Relaxed structures from a DFT study of the hcp Ru(0001) / 7 atomic planes of N-terminated WC-type TaN(0001) / hcp Ru(0001) junction

They can include metastable forms and reference structures, such as a clean host or a free molecule. Learned potentials proposed many of the starting structures, and made any amorphous part.

The stack (N52Ru160Ta39), relaxed in r2SCAN under constraints:
251
Lattice="10.7408 0 0 -5.3704 9.3018 0 0 0 42" pbc="T T F"
Ru 0 1.55 6.5
Ru 2.685 1.55 6.5
Ru 5.37 1.55 6.5
Ru 8.056 1.55 6.5
Ru -1.343 3.876 6.5
Ru 1.343 3.876 6.5
Ru 4.028 3.876 6.5
Ru 6.713 3.876 6.5
Ru -2.685 6.201 6.5
Ru 0 6.201 6.5
Ru 2.685 6.201 6.5
Ru 5.37 6.201 6.5
Ru -4.028 8.527 6.5
Ru -1.343 8.527 6.5
Ru 1.343 8.527 6.5
Ru 4.028 8.527 6.5
Ru 0 0 8.639
Ru 2.685 0 8.639
Ru 5.37 0 8.639
Ru 8.056 0 8.639
Ru -1.343 2.325 8.639
Ru 1.343 2.325 8.639
Ru 4.028 2.325 8.639
Ru 6.713 2.325 8.639
Ru -2.685 4.651 8.639
Ru 0 4.651 8.639
Ru 2.685 4.651 8.639
Ru 5.37 4.651 8.639
Ru -4.028 6.976 8.639
Ru -1.343 6.976 8.639
Ru 1.343 6.976 8.639
Ru 4.028 6.976 8.639
Ru -0.004 1.545 10.769
Ru 2.68 1.543 10.761
Ru 5.364 1.556 10.761
Ru 8.055 1.555 10.769
Ru -1.344 3.876 10.757
Ru 1.336 3.875 10.771
Ru 4.014 3.875 10.788
Ru 6.707 3.88 10.77
Ru -2.684 6.198 10.77
Ru 0.004 6.203 10.77
Ru 2.682 6.204 10.798
Ru 5.366 6.199 10.797
Ru -4.022 8.517 10.786
Ru -1.337 8.529 10.761
Ru 1.345 8.537 10.786
Ru 4.029 8.526 10.796
Ru 5.367 0.012 12.945
Ru 8.061 0.001 12.946
Ru -1.337 2.325 12.897
Ru 1.351 2.325 12.912
Ru 4.014 2.32 12.945
Ru 6.7 2.317 12.91
Ru 5.344 4.644 12.941
Ru 8.044 4.644 12.898
Ru -0.006 4.663 12.898
Ru 2.679 4.66 12.949
Ru -1.35 6.99 12.912
Ru 1.344 7.001 12.94
Ru 6.705 6.971 12.948
Ru -5.354 9.288 12.939
Ru -2.678 9.298 12.946
Ru 4.025 6.977 12.972
Ru -1.346 3.877 14.938
Ru -0.055 1.508 14.982
Ru 2.61 1.493 15.02
Ru 5.347 1.639 15.017
Ru 8.012 1.61 14.978
Ru 1.31 3.814 14.984
Ru 6.697 3.939 14.986
Ru -2.619 6.207 14.981
Ru 0.06 6.182 14.984
Ru 2.692 6.185 15.05
Ru -1.259 8.496 15.022
Ru 4.007 8.53 15.045
Ru 3.966 3.885 15.099
Ru 5.378 6.218 15.05
Ru -4.01 8.468 15.096
Ru 1.382 8.575 15.093
N -0.063 8.847 16.75
N 2.323 0.298 16.755
N 4.472 2.505 16.757
N 3.645 5.307 16.764
N 5.68 7.479 16.766
N 2.78 8.158 16.762
N -0.516 1.04 16.867
N 7.388 1.729 16.875
N 1.543 3.208 16.876
N -1.336 3.88 16.926
N 6.534 4.597 16.865
N 0.72 6.01 16.861
N -2.194 6.709 16.872
Ta 6.92 0.049 18.014
Ta 4.035 0.782 17.967
Ta 1.163 1.509 18.012
Ta 9.004 2.201 18.042
Ta 6.103 2.907 18.008
Ta 3.228 3.645 18.022
Ta 0.323 4.373 18.04
Ta -2.589 5.072 18.041
Ta 5.278 5.802 18.021
Ta 2.393 6.496 18.016
Ta -0.528 7.23 18.002
Ta -3.412 7.951 18.019
Ta 4.437 8.649 18.017
N 2.383 0.312 19.477
N -0.507 1.018 19.51
N 7.339 1.724 19.507
N 4.454 2.446 19.477
N 1.57 3.172 19.513
N -1.334 3.881 19.533
N 6.51 4.601 19.51
N 3.634 5.314 19.491
N 0.736 6.027 19.504
N -2.174 6.751 19.506
N 5.683 7.466 19.491
N 2.794 8.167 19.484
N -0.105 8.889 19.469
Ta 6.927 0.065 20.896
Ta 4.033 0.782 20.879
Ta 1.146 1.499 20.912
Ta 8.994 2.211 20.925
Ta 6.098 2.927 20.905
Ta 3.211 3.645 20.91
Ta 0.32 4.359 20.924
Ta -2.576 5.073 20.922
Ta 5.275 5.791 20.922
Ta 2.387 6.506 20.907
Ta -0.51 7.22 20.895
Ta -3.402 7.937 20.905
Ta 4.45 8.653 20.911
N 2.38 0.304 22.305
N -0.501 1.021 22.343
N 7.34 1.739 22.313
N 4.436 2.453 22.3
N 1.555 3.17 22.342
N -1.336 3.876 22.349
N 6.505 4.597 22.333
N 3.627 5.319 22.331
N 0.735 6.028 22.314
N -2.159 6.733 22.308
N 5.691 7.455 22.33
N 2.807 8.184 22.306
N -0.098 8.892 22.282
Ta 6.93 0.084 23.784
Ta 4.019 0.775 23.776
Ta 1.142 1.506 23.814
Ta 9.004 2.21 23.819
Ta 6.083 2.94 23.792
Ta 3.201 3.654 23.799
Ta 0.312 4.352 23.818
Ta -2.579 5.061 23.806
Ta 5.275 5.79 23.834
Ta 2.403 6.514 23.792
Ta -0.496 7.211 23.784
Ta -3.403 7.916 23.789
Ta 4.463 8.654 23.801
N 2.39 0.266 24.945
N 7.303 1.75 24.948
N 4.416 2.412 24.934
N 0.762 6.055 24.949
N -2.115 6.737 24.938
N 2.78 8.22 24.937
N -0.097 8.892 24.893
N 3.587 5.311 25.049
N 5.706 7.489 25.049
N -0.501 1.005 25.083
N 1.566 3.178 25.083
N -1.349 3.884 25.086
N 6.529 4.567 25.051
Ru 2.645 4.233 26.715
Ru 7.944 4.284 26.72
Ru 5.245 8.85 26.714
Ru 1.306 1.937 26.774
Ru 4.016 1.94 26.831
Ru 6.683 1.871 26.837
Ru 9.298 1.857 26.775
Ru 5.344 4.24 26.818
Ru -0.139 4.276 26.775
Ru 1.181 6.531 26.837
Ru 3.902 6.507 26.822
Ru -1.499 6.622 26.833
Ru 6.584 6.622 26.817
Ru 2.574 8.807 26.832
Ru -2.773 8.967 26.834
Ru -0.093 8.89 26.869
Ru -0.09 1.143 28.87
Ru 2.582 1.142 28.902
Ru 5.277 1.137 28.923
Ru 7.972 1.145 28.903
Ru -1.432 3.459 28.871
Ru 1.245 3.463 28.871
Ru 3.925 3.465 28.878
Ru 6.628 3.465 28.873
Ru -2.776 5.779 28.878
Ru -0.091 5.777 28.903
Ru 2.59 5.781 28.873
Ru 5.278 5.789 28.863
Ru -4.127 8.12 28.871
Ru -1.435 8.115 28.923
Ru 1.249 8.115 28.924
Ru 3.942 8.122 28.878
Ru 3.936 1.919 31.049
Ru 6.625 1.912 31.05
Ru 2.586 4.238 31.033
Ru 5.279 4.238 31.031
Ru 7.965 4.235 31.034
Ru -1.443 6.564 31.048
Ru 3.931 6.564 31.031
Ru 6.619 6.569 31.03
Ru -2.781 8.896 31.05
Ru 2.595 8.887 31.048
Ru 5.279 8.895 31.032
Ru 1.247 1.919 31.054
Ru 9.309 1.914 31.055
Ru -0.097 4.235 31.055
Ru 1.243 6.561 31.05
Ru -0.094 8.89 31.059
Ru -0.096 1.139 33.181
Ru 2.589 1.139 33.181
Ru 5.274 1.139 33.181
Ru 7.959 1.139 33.181
Ru -1.439 3.464 33.181
Ru 1.246 3.464 33.181
Ru 3.932 3.464 33.181
Ru 6.617 3.464 33.181
Ru -2.781 5.79 33.181
Ru -0.096 5.79 33.181
Ru 2.589 5.79 33.181
Ru 5.274 5.79 33.181
Ru -4.124 8.115 33.181
Ru -1.439 8.115 33.181
Ru 1.246 8.115 33.181
Ru 3.932 8.115 33.181
Ru 1.246 1.914 35.32
Ru 3.932 1.914 35.32
Ru 6.617 1.914 35.32
Ru 9.302 1.914 35.32
Ru -0.096 4.239 35.32
Ru 2.589 4.239 35.32
Ru 5.274 4.239 35.32
Ru 7.959 4.239 35.32
Ru -1.439 6.565 35.32
Ru 1.246 6.565 35.32
Ru 3.932 6.565 35.32
Ru 6.617 6.565 35.32
Ru -2.781 8.89 35.32
Ru -0.096 8.89 35.32
Ru 2.589 8.89 35.32
Ru 5.274 8.89 35.32

The stack (N52Ru160Ta39), relaxed in r2SCAN under constraints:
251
Lattice="10.7408 0 0 -5.3704 9.3018 0 0 0 42" pbc="T T F"
Ru 0 1.55 6.5
Ru 2.685 1.55 6.5
Ru 5.37 1.55 6.5
Ru 8.056 1.55 6.5
Ru -1.343 3.876 6.5
Ru 1.343 3.876 6.5
Ru 4.028 3.876 6.5
Ru 6.713 3.876 6.5
Ru -2.685 6.201 6.5
Ru 0 6.201 6.5
Ru 2.685 6.201 6.5
Ru 5.37 6.201 6.5
Ru -4.028 8.527 6.5
Ru -1.343 8.527 6.5
Ru 1.343 8.527 6.5
Ru 4.028 8.527 6.5
Ru 0 0 8.639
Ru 2.685 0 8.639
Ru 5.37 0 8.639
Ru 8.056 0 8.639
Ru -1.343 2.325 8.639
Ru 1.343 2.325 8.639
Ru 4.028 2.325 8.639
Ru 6.713 2.325 8.639
Ru -2.685 4.651 8.639
Ru 0 4.651 8.639
Ru 2.685 4.651 8.639
Ru 5.37 4.651 8.639
Ru -4.028 6.976 8.639
Ru -1.343 6.976 8.639
Ru 1.343 6.976 8.639
Ru 4.028 6.976 8.639
Ru -0.005 1.555 10.786
Ru 2.68 1.552 10.789
Ru 5.374 1.551 10.787
Ru 8.056 1.554 10.764
Ru -1.349 3.876 10.764
Ru 1.335 3.878 10.77
Ru 4.024 3.871 10.77
Ru 6.713 3.871 10.765
Ru -2.69 6.196 10.787
Ru -0.005 6.205 10.771
Ru 2.683 6.201 10.76
Ru 5.37 6.195 10.77
Ru -4.03 8.523 10.79
Ru -1.342 8.527 10.789
Ru 1.346 8.531 10.769
Ru 4.032 8.527 10.771
Ru -0.006 0.01 12.941
Ru 5.369 0.009 12.946
Ru 8.051 0.012 12.916
Ru 1.332 2.324 12.947
Ru 4.035 2.325 12.942
Ru 6.715 2.327 12.949
Ru 9.392 2.331 12.948
Ru -0.013 4.644 12.917
Ru 5.377 4.648 12.917
Ru 8.05 4.647 12.949
Ru 2.682 4.653 12.896
Ru -4.025 6.971 12.948
Ru -1.353 6.969 12.942
Ru 1.34 6.977 12.895
Ru 4.024 6.977 12.896
Ru 2.682 0.001 12.957
Ru 2.615 1.549 15.001
Ru 8.098 1.514 15.044
Ru -1.339 3.933 15.046
Ru 1.277 3.919 14.984
Ru 3.944 3.851 14.989
Ru 6.653 3.852 15.046
Ru 5.362 6.125 14.985
Ru 2.682 6.202 14.951
Ru 0.015 6.285 14.988
Ru -3.996 8.469 15.003
Ru 4.088 8.47 14.986
Ru -1.313 8.585 14.998
Ru 1.409 8.561 14.983
Ru 0.015 1.505 15.1
Ru 5.315 1.557 15.105
Ru -2.657 6.241 15.105
N 9.307 1.91 16.733
N 6.39 2.616 16.737
N -2.282 4.788 16.736
N 4.37 0.482 16.77
N 1.427 1.226 16.769
N -3.119 7.606 16.77
N 3.542 3.381 16.886
N 0.654 4.044 16.871
N 5.567 5.528 16.875
N 2.684 6.202 16.927
N -0.193 6.875 16.883
N 4.702 8.357 16.881
N 1.825 9.04 16.87
Ta 2.683 0.003 17.985
Ta -0.204 0.732 18.013
Ta 7.645 1.441 18.001
Ta 4.756 2.139 18.02
Ta 1.873 2.854 18.027
Ta -1.047 3.583 18.001
Ta 6.815 4.287 18.006
Ta 3.938 5.018 18.044
Ta 1.027 5.709 18.036
Ta -1.876 6.441 18.018
Ta 5.989 7.179 18.03
Ta 3.083 7.884 18.036
Ta 0.184 8.581 18.028
N 4.33 0.474 19.489
N 1.452 1.197 19.486
N 9.293 1.917 19.47
N 6.402 2.623 19.477
N 3.521 3.34 19.52
N 0.617 4.054 19.506
N -2.283 4.773 19.476
N 5.577 5.489 19.514
N 2.685 6.203 19.538
N -0.221 6.911 19.513
N -3.104 7.64 19.489
N 4.746 8.362 19.512
N 1.851 9.067 19.506
Ta 2.682 0.002 20.897
Ta -0.207 0.72 20.897
Ta 7.637 1.434 20.895
Ta 4.745 2.149 20.91
Ta 1.859 2.866 20.914
Ta -1.037 3.582 20.895
Ta 6.811 4.294 20.908
Ta 3.924 5.011 20.94
Ta 1.03 5.728 20.923
Ta -1.864 6.442 20.908
Ta 5.989 7.158 20.915
Ta 3.096 7.875 20.924
Ta 0.199 8.589 20.912
N 4.323 0.479 22.329
N 1.447 1.192 22.309
N 9.29 1.912 22.287
N 6.387 2.622 22.307
N 3.503 3.347 22.343
N 0.618 4.069 22.312
N -2.277 4.775 22.309
N 5.574 5.481 22.342
N 2.691 6.206 22.35
N -0.207 6.927 22.336
N -3.096 7.629 22.329
N 4.76 8.344 22.313
N 1.85 9.068 22.316
Ta -0.195 0.721 23.778
Ta 7.633 1.42 23.779
Ta 4.729 2.148 23.798
Ta 1.854 2.887 23.811
Ta -1.048 3.592 23.778
Ta 6.794 4.284 23.808
Ta 1.037 5.744 23.805
Ta -1.851 6.446 23.803
Ta 5.998 7.144 23.801
Ta 3.115 7.865 23.818
Ta 0.193 8.598 23.804
Ta -2.692 9.293 23.799
Ta 3.922 5.012 23.852
N 9.294 1.912 24.894
N 6.414 2.585 24.944
N 0.569 4.064 24.944
N 4.781 8.387 24.946
N 1.423 1.197 24.953
N -2.268 4.753 24.953
N 1.866 9.085 24.959
N 4.312 0.484 25.056
N 3.485 3.288 25.062
N 5.633 5.495 25.066
N 2.65 6.248 25.068
N -0.193 6.936 25.058
N -3.094 7.615 25.053
Ru 3.992 1.901 26.721
Ru 1.205 6.512 26.726
Ru 6.597 6.619 26.723
Ru 1.26 1.845 26.834
Ru 6.648 1.97 26.834
Ru 2.609 4.145 26.803
Ru -0.054 4.176 26.842
Ru 5.348 4.291 26.797
Ru 8.013 4.278 26.837
Ru -1.42 6.557 26.775
Ru 3.845 6.588 26.798
Ru -2.791 8.868 26.77
Ru -0.105 8.901 26.768
Ru 2.528 8.904 26.835
Ru 5.205 8.879 26.839
Ru 9.304 1.908 26.881
Ru -1.438 8.11 28.847
Ru -0.087 1.14 28.922
Ru 2.613 1.141 28.879
Ru 5.279 1.125 28.87
Ru 7.964 1.121 28.921
Ru -1.447 3.459 28.922
Ru 1.257 3.467 28.909
Ru 3.944 3.464 28.874
Ru 6.606 3.46 28.906
Ru -2.8 5.798 28.88
Ru -0.103 5.784 28.873
Ru 2.591 5.773 28.874
Ru 5.265 5.788 28.873
Ru -4.118 8.115 28.872
Ru 1.243 8.085 28.879
Ru 3.937 8.096 28.908
Ru 1.251 1.904 31.05
Ru 3.944 1.91 31.032
Ru 6.622 1.909 31.048
Ru 1.242 6.549 31.033
Ru -1.442 6.56 31.023
Ru 6.61 6.568 31.034
Ru -2.779 8.887 31.022
Ru -0.095 8.882 31.022
Ru 2.584 8.883 31.049
Ru 5.271 8.888 31.05
Ru 9.302 1.908 31.062
Ru -0.097 4.229 31.05
Ru 2.594 4.228 31.058
Ru 5.278 4.241 31.058
Ru 7.962 4.239 31.05
Ru 3.925 6.557 31.058
Ru -0.098 1.133 33.18
Ru 2.587 1.133 33.18
Ru 5.273 1.133 33.18
Ru 7.958 1.133 33.18
Ru -1.44 3.458 33.18
Ru 1.245 3.458 33.18
Ru 3.93 3.458 33.18
Ru 6.615 3.458 33.18
Ru -2.783 5.784 33.18
Ru -0.098 5.784 33.18
Ru 2.587 5.784 33.18
Ru 5.273 5.784 33.18
Ru -4.126 8.109 33.18
Ru -1.44 8.109 33.18
Ru 1.245 8.109 33.18
Ru 3.93 8.109 33.18
Ru 1.245 1.908 35.319
Ru 3.93 1.908 35.319
Ru 6.615 1.908 35.319
Ru 9.3 1.908 35.319
Ru -0.098 4.234 35.319
Ru 2.587 4.234 35.319
Ru 5.273 4.234 35.319
Ru 7.958 4.234 35.319
Ru -1.44 6.559 35.319
Ru 1.245 6.559 35.319
Ru 3.93 6.559 35.319
Ru 6.615 6.559 35.319
Ru -2.783 8.884 35.319
Ru -0.098 8.884 35.319
Ru 2.587 8.884 35.319
Ru 5.273 8.884 35.319

The stack (N52Ru160Ta39), relaxed in r2SCAN under constraints:
251
Lattice="10.7408 0 0 -5.3704 9.3018 0 0 0 42" pbc="T T F"
Ru 0 1.55 6.5
Ru 2.685 1.55 6.5
Ru 5.37 1.55 6.5
Ru 8.056 1.55 6.5
Ru -1.343 3.876 6.5
Ru 1.343 3.876 6.5
Ru 4.028 3.876 6.5
Ru 6.713 3.876 6.5
Ru -2.685 6.201 6.5
Ru 0 6.201 6.5
Ru 2.685 6.201 6.5
Ru 5.37 6.201 6.5
Ru -4.028 8.527 6.5
Ru -1.343 8.527 6.5
Ru 1.343 8.527 6.5
Ru 4.028 8.527 6.5
Ru 0 0 8.639
Ru 2.685 0 8.639
Ru 5.37 0 8.639
Ru 8.056 0 8.639
Ru -1.343 2.325 8.639
Ru 1.343 2.325 8.639
Ru 4.028 2.325 8.639
Ru 6.713 2.325 8.639
Ru -2.685 4.651 8.639
Ru 0 4.651 8.639
Ru 2.685 4.651 8.639
Ru 5.37 4.651 8.639
Ru -4.028 6.976 8.639
Ru -1.343 6.976 8.639
Ru 1.343 6.976 8.639
Ru 4.028 6.976 8.639
Ru 0.001 1.545 10.789
Ru 2.689 1.55 10.762
Ru 5.371 1.557 10.786
Ru 8.053 1.55 10.8
Ru -1.339 3.869 10.785
Ru 1.35 3.868 10.767
Ru 4.027 3.887 10.767
Ru 6.714 3.88 10.789
Ru -2.689 6.2 10.761
Ru -0.005 6.195 10.762
Ru 2.672 6.196 10.767
Ru 5.365 6.206 10.761
Ru -4.029 8.529 10.761
Ru -1.343 8.525 10.761
Ru 1.334 8.526 10.79
Ru 4.017 8.525 10.785
Ru 2.677 0.003 12.889
Ru 5.364 0.02 12.919
Ru 1.338 2.327 12.943
Ru 4.022 2.358 12.931
Ru -2.67 4.644 12.917
Ru 0.027 4.637 12.932
Ru 5.367 4.65 12.943
Ru -1.341 6.981 12.889
Ru 1.341 6.977 12.945
Ru 3.997 6.958 12.93
Ru 6.709 6.972 12.888
Ru 5.351 9.29 12.916
Ru 8.037 0.009 12.964
Ru 6.725 2.335 12.964
Ru 9.396 2.308 12.963
Ru 2.681 4.652 12.961
Ru -2.73 6.208 14.944
Ru -1.334 8.488 14.946
Ru -4.005 8.556 14.944
Ru 0.026 1.526 15.05
Ru 2.775 1.525 14.974
Ru 5.394 1.563 15.018
Ru -1.347 3.845 15.018
Ru 6.715 3.911 15.048
Ru -0.074 6.133 14.975
Ru 5.341 6.295 14.971
Ru 4 8.543 15.017
Ru 8.054 1.551 15.1
Ru 1.352 3.78 15.083
Ru 4.101 3.93 15.079
Ru 2.596 6.237 15.082
Ru 1.305 8.513 15.054
N 2.68 4.64 16.661
N 9.309 0.376 16.767
N 6.416 1.034 16.763
N 3.482 1.738 16.849
N 0.594 2.516 16.788
N 8.433 3.208 16.761
N 5.564 3.893 16.784
N -0.235 5.395 16.843
N 4.796 6.789 16.847
N 1.887 7.515 16.786
N -3.079 6.078 16.892
N -1.054 8.238 16.895
N -3.934 8.911 16.897
Ta 3.079 0.124 18.024
Ta 0.196 0.845 18.016
Ta 8.053 1.54 18.012
Ta 5.155 2.239 18.003
Ta 2.255 2.985 17.998
Ta -0.634 3.7 18.002
Ta 7.213 4.384 18.011
Ta 4.328 5.098 17.994
Ta 1.462 5.84 17.995
Ta -1.427 6.557 18.019
Ta 6.396 7.243 18.021
Ta 3.526 7.983 18.005
Ta 0.639 8.693 18.018
N 9.294 0.354 19.484
N 6.405 1.056 19.484
N 3.497 1.782 19.497
N 0.612 2.508 19.484
N 8.461 3.207 19.479
N 5.565 3.91 19.477
N 2.682 4.64 19.467
N -0.2 5.365 19.49
N -3.103 6.06 19.502
N 4.748 6.776 19.492
N 1.872 7.504 19.484
N -1.023 8.226 19.509
N -3.937 8.944 19.509
Ta 3.092 0.113 20.907
Ta 0.201 0.829 20.905
Ta 8.053 1.539 20.904
Ta 5.159 2.251 20.9
Ta 2.268 2.973 20.905
Ta -0.62 3.69 20.896
Ta 7.226 4.397 20.892
Ta 4.333 5.112 20.89
Ta 1.449 5.834 20.893
Ta -1.444 6.552 20.898
Ta 6.397 7.263 20.899
Ta 3.511 7.98 20.903
Ta 0.621 8.696 20.907
N 9.287 0.351 22.332
N 6.4 1.057 22.332
N 3.501 1.781 22.32
N 0.62 2.502 22.32
N 8.471 3.205 22.303
N 5.575 3.908 22.295
N 2.686 4.635 22.314
N -0.195 5.365 22.296
N -3.101 6.069 22.285
N 4.742 6.783 22.302
N 1.864 7.504 22.329
N -1.033 8.225 22.308
N -3.942 8.94 22.303
Ta 3.079 0.123 23.785
Ta 0.194 0.835 23.793
Ta 8.047 1.532 23.803
Ta 5.157 2.243 23.791
Ta 2.27 2.972 23.821
Ta -0.602 3.695 23.782
Ta 7.24 4.388 23.776
Ta 4.332 5.096 23.778
Ta 1.459 5.835 23.786
Ta -1.444 6.566 23.78
Ta 6.383 7.256 23.78
Ta 3.506 7.988 23.803
Ta 0.628 8.694 23.806
N 8.498 3.231 24.939
N 5.618 3.918 24.929
N -0.22 5.401 24.925
N -3.1 6.068 24.888
N 4.751 6.747 24.94
N -1.073 8.233 24.938
N -3.958 8.897 24.93
N 3.525 1.75 25.04
N 0.584 2.493 25.037
N 2.7 4.669 25.037
N 9.298 0.359 25.078
N 6.388 1.067 25.071
N 1.862 7.486 25.068
Ru -0.349 1.404 26.706
Ru 4.954 1.452 26.708
Ru 2.25 6.019 26.701
Ru 2.354 1.405 26.807
Ru 7.611 1.443 26.758
Ru -1.81 3.702 26.825
Ru 0.912 3.674 26.809
Ru 3.592 3.789 26.803
Ru 6.252 3.792 26.819
Ru -0.418 5.975 26.825
Ru 4.975 6.135 26.823
Ru -1.677 8.341 26.831
Ru 0.936 8.326 26.765
Ru -4.347 8.411 26.823
Ru 3.684 8.404 26.764
Ru -3.085 6.061 26.862
Ru 0.934 0.633 28.869
Ru 3.637 0.633 28.863
Ru 6.317 0.628 28.858
Ru 8.994 0.63 28.859
Ru -0.4 2.949 28.862
Ru 4.973 2.947 28.864
Ru 7.659 2.943 28.889
Ru 2.287 2.956 28.85
Ru -1.742 5.281 28.915
Ru 0.951 5.29 28.867
Ru 3.623 5.288 28.858
Ru 6.315 5.281 28.912
Ru -3.084 7.607 28.915
Ru -0.389 7.614 28.894
Ru 2.29 7.613 28.86
Ru 4.961 7.61 28.892
Ru -0.405 1.405 31.023
Ru 2.289 1.405 31.019
Ru 4.975 1.402 31.021
Ru 7.654 1.402 31.043
Ru -1.747 3.727 31.039
Ru 0.94 3.731 31.019
Ru 3.629 3.735 31.017
Ru 6.308 3.73 31.035
Ru -3.085 6.057 31.048
Ru -0.396 6.053 31.037
Ru 2.289 6.062 31.02
Ru 4.97 6.063 31.037
Ru -4.425 8.388 31.038
Ru -1.736 8.381 31.039
Ru 0.948 8.383 31.042
Ru 3.627 8.388 31.043
Ru 0.942 0.63 33.168
Ru 3.627 0.63 33.168
Ru 6.313 0.63 33.168
Ru 8.998 0.63 33.168
Ru -0.4 2.956 33.168
Ru 2.285 2.956 33.168
Ru 4.97 2.956 33.168
Ru 7.655 2.956 33.168
Ru -1.743 5.281 33.168
Ru 0.942 5.281 33.168
Ru 3.627 5.281 33.168
Ru 6.313 5.281 33.168
Ru -3.086 7.607 33.168
Ru -0.4 7.607 33.168
Ru 2.285 7.607 33.168
Ru 4.97 7.607 33.168
Ru -0.4 1.406 35.307
Ru 2.285 1.406 35.307
Ru 4.97 1.406 35.307
Ru 7.655 1.406 35.307
Ru -1.743 3.731 35.307
Ru 0.942 3.731 35.307
Ru 3.627 3.731 35.307
Ru 6.313 3.731 35.307
Ru -3.086 6.056 35.307
Ru -0.4 6.056 35.307
Ru 2.285 6.056 35.307
Ru 4.97 6.056 35.307
Ru -4.428 8.382 35.307
Ru -1.743 8.382 35.307
Ru 0.942 8.382 35.307
Ru 3.627 8.382 35.307
